Relaxed structures: Fm-3m CaTe(100) on P21/m TiS3(001)

5 cells of CaTe(100) on 6 of TiS3(001), with [031] along [100]; the film is strained by +1.5% and −0.8% in the plane and +0.1% along its normal. The learned potential PET-MAD placed the film on the substrate, for up to three pairs of terminations. DFT then relaxed up to 6 Å on each side of the interface, with the rest of the substrate held and the rest of the film rigid, and the same atoms of each slab alone.

The interface (30 Ca, 108 S, 30 Te and 36 Ti atoms), relaxed in r2SCAN+rVV10:
204
Lattice="0 9.9758 0 -10.2085 0 0 0 0 56" pbc="T T F"
S -9.364 1.92 6.828
S -5.961 1.92 6.828
S -2.558 1.92 6.828
S -9.353 4.876 6.824
S -5.95 4.876 6.824
S -2.547 4.876 6.824
S -9.364 6.908 6.828
S -5.961 6.908 6.828
S -2.558 6.908 6.828
S -9.353 9.864 6.824
S -5.95 9.864 6.824
S -2.547 9.864 6.824
Ti -7.656 0.905 8.324
Ti -4.253 0.905 8.324
Ti -0.851 0.905 8.324
Ti -7.656 5.892 8.324
Ti -4.253 5.892 8.324
Ti -0.851 5.892 8.324
S -7.656 3.399 9.224
S -4.253 3.399 9.224
S -0.85 3.399 9.224
S -7.656 8.387 9.224
S -4.253 8.387 9.224
S -0.85 8.387 9.224
S -9.357 0.9 10.087
S -5.954 0.9 10.087
S -2.551 0.9 10.087
S -9.357 5.888 10.087
S -5.954 5.888 10.087
S -2.551 5.888 10.087
Ti -9.358 3.394 10.983
Ti -5.955 3.394 10.983
Ti -2.552 3.394 10.983
Ti -9.358 8.382 10.983
Ti -5.955 8.382 10.983
Ti -2.552 8.382 10.983
S -7.656 2.369 12.472
S -4.254 2.369 12.472
S -0.851 2.369 12.472
S -7.656 4.398 12.499
S -4.254 4.398 12.499
S -0.851 4.398 12.499
S -7.656 7.357 12.472
S -4.254 7.357 12.472
S -0.851 7.357 12.472
S -7.656 9.386 12.499
S -4.254 9.386 12.499
S -0.851 9.386 12.499
S -9.358 1.03 15.534
S -5.955 1.03 15.534
S -2.552 1.03 15.534
S -9.358 6.018 15.534
S -5.955 6.018 15.534
S -2.552 6.018 15.534
S -9.358 3.06 15.561
S -5.955 3.06 15.561
S -2.552 3.06 15.561
S -9.358 8.047 15.561
S -5.955 8.047 15.561
S -2.552 8.047 15.561
Ti -7.656 2.034 17.05
Ti -4.254 2.034 17.05
Ti -0.851 2.034 17.05
Ti -7.656 7.022 17.05
Ti -4.254 7.022 17.05
Ti -0.851 7.022 17.05
S -7.656 4.532 17.947
S -4.254 4.532 17.947
S -0.851 4.532 17.947
S -7.656 9.519 17.947
S -4.254 9.519 17.947
S -0.851 9.519 17.947
S -9.358 2.034 18.823
S -5.955 2.034 18.823
S -2.552 2.034 18.823
S -9.358 7.022 18.823
S -5.955 7.022 18.823
S -2.552 7.022 18.823
Ti -9.358 4.531 19.72
Ti -5.955 4.531 19.72
Ti -2.552 4.531 19.72
Ti -9.358 9.519 19.72
Ti -5.955 9.519 19.72
Ti -2.552 9.519 19.72
S -7.656 0.547 21.236
S -4.254 0.547 21.236
S -0.851 0.547 21.236
S -7.656 3.506 21.209
S -4.254 3.506 21.209
S -0.851 3.506 21.209
S -7.656 5.535 21.236
S -4.254 5.535 21.236
S -0.851 5.535 21.236
S -7.656 8.494 21.209
S -4.254 8.494 21.209
S -0.851 8.494 21.209
S -9.358 2.167 24.27
S -5.955 2.167 24.27
S -2.552 2.167 24.27
S -9.358 4.196 24.298
S -5.955 4.196 24.298
S -2.552 4.196 24.298
S -9.358 7.155 24.27
S -5.955 7.155 24.27
S -2.552 7.155 24.27
S -9.358 9.184 24.298
S -5.955 9.184 24.298
S -2.552 9.184 24.298
Ti -7.656 3.171 25.786
Ti -4.254 3.171 25.786
Ti -0.851 3.171 25.786
Ti -7.656 8.159 25.786
Ti -4.254 8.159 25.786
Ti -0.851 8.159 25.786
S -7.662 0.686 26.671
S -4.246 0.658 26.675
S -0.854 0.695 26.693
S -7.646 5.664 26.681
S -4.253 5.652 26.693
S -0.852 5.682 26.672
S -9.355 3.164 27.56
S -5.955 3.179 27.559
S -2.551 3.17 27.56
S -9.356 8.155 27.556
S -5.955 8.16 27.559
S -2.552 8.159 27.563
Ti -5.954 0.686 28.438
Ti -9.361 5.648 28.443
Ti -9.346 0.691 28.457
Ti -2.557 0.664 28.461
Ti -5.958 5.663 28.466
Ti -2.543 5.679 28.456
S -4.262 1.773 29.805
S -0.841 4.567 29.818
S -4.269 6.764 29.868
S -7.654 9.63 29.897
S -0.826 9.555 29.857
S -7.64 1.687 29.983
S -7.65 4.638 29.977
S -7.674 6.673 29.953
S -0.879 1.61 30.122
S -4.21 4.733 30.104
S -0.827 6.593 30.056
S -4.278 9.73 30.096
Te -2.268 8.165 33.245
Te -8.4 0.17 33.303
Ca -1.23 1.191 33.294
Te -4.313 2.18 33.269
Ca -7.377 3.178 33.274
Te -0.211 4.186 33.256
Ca -3.311 5.169 33.311
Te -6.34 6.181 33.286
Ca -9.422 7.169 33.339
Ca -5.296 9.159 33.319
Ca -8.388 0.187 36.448
Te -1.242 1.185 36.441
Ca -4.304 2.181 36.435
Te -7.365 3.178 36.432
Ca -0.216 4.173 36.43
Te -3.278 5.171 36.445
Ca -6.342 6.169 36.438
Ca -2.263 8.167 36.419
Te -9.409 7.167 36.457
Te -5.323 9.165 36.451
Te -8.386 0.185 39.609
Ca -1.24 1.183 39.609
Te -4.303 2.18 39.609
Ca -7.365 3.178 39.609
Te -0.219 4.176 39.609
Ca -3.282 5.173 39.609
Te -6.344 6.171 39.609
Ca -9.407 7.168 39.609
Te -2.261 8.166 39.609
Ca -5.323 9.163 39.609
Ca -8.386 0.185 42.792
Te -1.24 1.183 42.792
Ca -4.303 2.18 42.792
Te -7.365 3.178 42.792
Ca -0.219 4.176 42.792
Te -3.282 5.173 42.792
Ca -6.344 6.171 42.792
Te -9.407 7.168 42.792
Ca -2.261 8.166 42.792
Te -5.323 9.163 42.792
Te -8.378 0.185 45.943
Te -4.295 2.181 45.943
Te -0.211 4.176 45.943
Te -6.336 6.171 45.943
Te -2.253 8.166 45.943
Ca -1.229 1.184 45.994
Ca -7.354 3.179 45.994
Ca -3.27 5.174 45.994
Ca -9.395 7.169 45.994
Ca -5.312 9.164 45.994
Ca -8.38 0.187 49.032
Ca -4.297 2.182 49.032
Ca -0.214 4.177 49.032
Ca -6.339 6.173 49.032
Ca -2.255 8.168 49.032
Te -1.237 1.185 49.196
Te -7.362 3.181 49.196
Te -3.279 5.176 49.196
Te -9.404 7.171 49.196
Te -5.32 9.166 49.196

The strained slab of Fm-3m CaTe(100) alone (30 Ca and 30 Te atoms), relaxed in r2SCAN+rVV10:
60
Lattice="0 9.9758 0 -10.2085 0 0 0 0 30.24" pbc="T T F"
Te -8.372 0.182 7.125
Te -4.289 2.178 7.125
Te -0.205 4.173 7.125
Te -6.33 6.168 7.125
Te -2.247 8.163 7.125
Ca -1.225 1.179 7.289
Ca -7.351 3.175 7.289
Ca -3.267 5.17 7.289
Ca -9.392 7.165 7.289
Ca -5.309 9.16 7.289
Ca -8.373 0.181 10.325
Ca -4.289 2.177 10.325
Ca -0.206 4.172 10.325
Ca -6.331 6.167 10.325
Ca -2.248 8.162 10.325
Te -1.228 1.18 10.377
Te -7.353 3.175 10.377
Te -3.269 5.17 10.377
Te -9.395 7.165 10.377
Te -5.311 9.16 10.377
Te -8.378 0.183 13.528
Ca -1.232 1.181 13.528
Te -4.295 2.178 13.528
Ca -7.357 3.176 13.528
Te -0.211 4.173 13.528
Ca -3.274 5.171 13.528
Te -6.336 6.169 13.528
Ca -9.399 7.166 13.528
Te -2.253 8.164 13.528
Ca -5.316 9.161 13.528
Ca -8.378 0.183 16.711
Te -1.232 1.181 16.711
Ca -4.295 2.178 16.711
Te -7.357 3.176 16.711
Ca -0.211 4.173 16.711
Te -3.274 5.171 16.711
Ca -6.336 6.169 16.711
Te -9.399 7.166 16.711
Ca -2.253 8.164 16.711
Te -5.316 9.161 16.711
Te -8.37 0.183 19.862
Ca -1.221 1.182 19.913
Te -4.287 2.179 19.862
Ca -7.346 3.177 19.913
Te -0.203 4.174 19.862
Ca -3.262 5.172 19.913
Te -6.328 6.169 19.862
Ca -9.387 7.167 19.913
Te -2.245 8.164 19.862
Ca -5.304 9.162 19.913
Ca -8.373 0.185 22.95
Ca -4.289 2.18 22.95
Ca -0.206 4.175 22.95
Ca -6.331 6.17 22.95
Ca -2.248 8.166 22.95
Te -1.229 1.183 23.115
Te -7.354 3.179 23.115
Te -3.271 5.174 23.115
Te -9.396 7.169 23.115
Te -5.312 9.164 23.115
